Relaxed structures from a DFT study of these cases:
- solid Sn(C8H21N2Si2)2 (C8H21N2Si2 has SMILES CC(=N[Si](C)(C)C)[N-][Si](C)(C)C); molecular crystal, 4 formula units per primitive cell
- gaseous Sn(C8H21N2Si2)2 (C8H21N2Si2 has SMILES CC(=N[Si](C)(C)C)[N-][Si](C)(C)C); 4 formula units per primitive cell

They can include metastable forms, forms that only their symmetry keeps from distorting, and reference structures, such as a clean host or a free molecule. Many lattices were held, and may come from another functional.

The crystal (Sn(C8H21N2Si2)2), relaxed in rev-vdW-DF2 with the lattice free:
{"group": "Pbcn", "cell": {"a": 11.007, "b": 11.901, "c": 19.943}, "sites": [["C", "8d", 0.08, 0.1207, 0.5613], ["C", "8d", 0.0824, 0.4147, 0.9077], ["C", "8d", 0.1528, 0.3563, 0.1024], ["C", "8d", 0.1537, 0.072, 0.365], ["C", "8d", 0.1622, 0.4043, 0.3081], ["C", "8d", 0.1718, 0.1106, 0.199], ["C", "8d", 0.2028, 0.3407, 0.7105], ["C", "8d", 0.2213, 0.3301, 0.5214], ["H", "8d", 0.0071, 0.1636, 0.9482], ["H", "8d", 0.0136, 0.423, 0.6065], ["H", "8d", 0.0635, 0.0552, 0.5992], ["H", "8d", 0.0662, 0.389, 0.2952], ["H", "8d", 0.0767, 0.2997, 0.1147], ["H", "8d", 0.0863, 0.0427, 0.3281], ["H", "8d", 0.0963, 0.3289, 0.9271], ["H", "8d", 0.1018, 0.4743, 0.9487], ["H", "8d", 0.1039, 0.1626, 0.2255], ["H", "8d", 0.107, 0.0788, 0.5143], ["H", "8d", 0.1278, 0.4022, 0.0564], ["H", "8d", 0.1326, 0.1601, 0.3777], ["H", "8d", 0.1344, 0.3717, 0.51], ["H", "8d", 0.1413, 0.0211, 0.4107], ["H", "8d", 0.1486, 0.1094, 0.1455], ["H", "8d", 0.1605, 0.4184, 0.1433], ["H", "8d", 0.1637, 0.0244, 0.2186], ["H", "8d", 0.1871, 0.3467, 0.3492], ["H", "8d", 0.2117, 0.1045, 0.0343], ["H", "8d", 0.2181, 0.3816, 0.2642], ["H", "8d", 0.2471, 0.2118, 0.9751], ["N", "8d", 0.1457, 0.3538, 0.7698], ["N", "8d", 0.1465, 0.2796, 0.6646], ["Si", "8d", 0.1849, 0.4454, 0.8353], ["Si", "8d", 0.2, 0.222, 0.5896], ["Sn", "4c", 0, 0.2252, 0.75]]}

A free molecule (16 C, 42 H, 4 N, 4 Si and 1 Sn atoms), relaxed in rev-vdW-DF2:
67
pbc="F F F"
H -2.535 0.574 -3.18
H -3.043 -1.061 -2.677
H -1.386 -0.783 -3.25
H 3.765 -1.033 1.273
H 3.891 0.745 1.363
H 3.613 -0.047 -0.2
H -2.084 -3.676 0.86
H -0.552 -3.135 1.583
H -0.602 -4.636 0.627
H -2.668 -3.413 -2.12
H -1.31 -4.55 -2.233
H -1.329 -3.101 -3.257
H 1.806 -2.298 -0.447
H 1.411 -2.047 -2.168
H 1.531 -3.7 -1.514
H -2.415 3.835 0.888
H -3.758 2.745 1.293
H -4.057 4.205 0.319
H -1.496 3.995 -2.184
H -3.183 4.332 -2.641
H -2.308 2.981 -3.396
H -5.106 0.956 -0.832
H -4.747 1.201 -2.559
H -5.506 2.501 -1.617
H 0.928 4.107 0.932
H -0.486 3.522 0.025
H 0.689 4.603 -0.762
H 3.735 3.015 0.466
H 3.483 3.74 -1.133
H 4.082 2.075 -1.009
H 0.089 1.592 -2.49
H 1.715 0.882 -2.676
H 1.439 2.594 -3.087
H -0.534 -2.736 3.682
H -0.075 -1.317 4.647
H 0.6 -2.917 5.038
H 1.721 -4.08 1.834
H 3.349 -3.369 1.783
H 2.785 -4.183 3.258
H 2.748 -0.077 4.485
H 4.052 -0.942 3.635
H 3.284 -1.673 5.06
C -1.754 -0.051 -1.254
C 1.872 0.007 1.072
N -1.12 -0.983 -0.528
N -1.938 1.133 -0.685
N 1.156 0.969 0.472
N 1.204 -0.86 1.822
C -2.211 -0.341 -2.671
C 3.372 -0.091 0.872
C -0.996 -3.609 0.698
C -1.576 -3.479 -2.254
C 1.201 -2.674 -1.285
C -3.342 3.386 0.499
C -2.455 3.526 -2.449
C -4.757 1.692 -1.574
C 0.582 3.763 -0.056
C 3.392 2.803 -0.559
C 1.165 1.792 -2.382
C 0.303 -2.254 4.208
C 2.47 -3.531 2.426
C 3.091 -1.072 4.156
Si -0.63 -2.629 -0.86
Si -3.078 2.395 -1.075
Si 1.58 2.275 -0.613
Si 1.776 -1.91 3.093
Sn -0.845 0.315 1.309
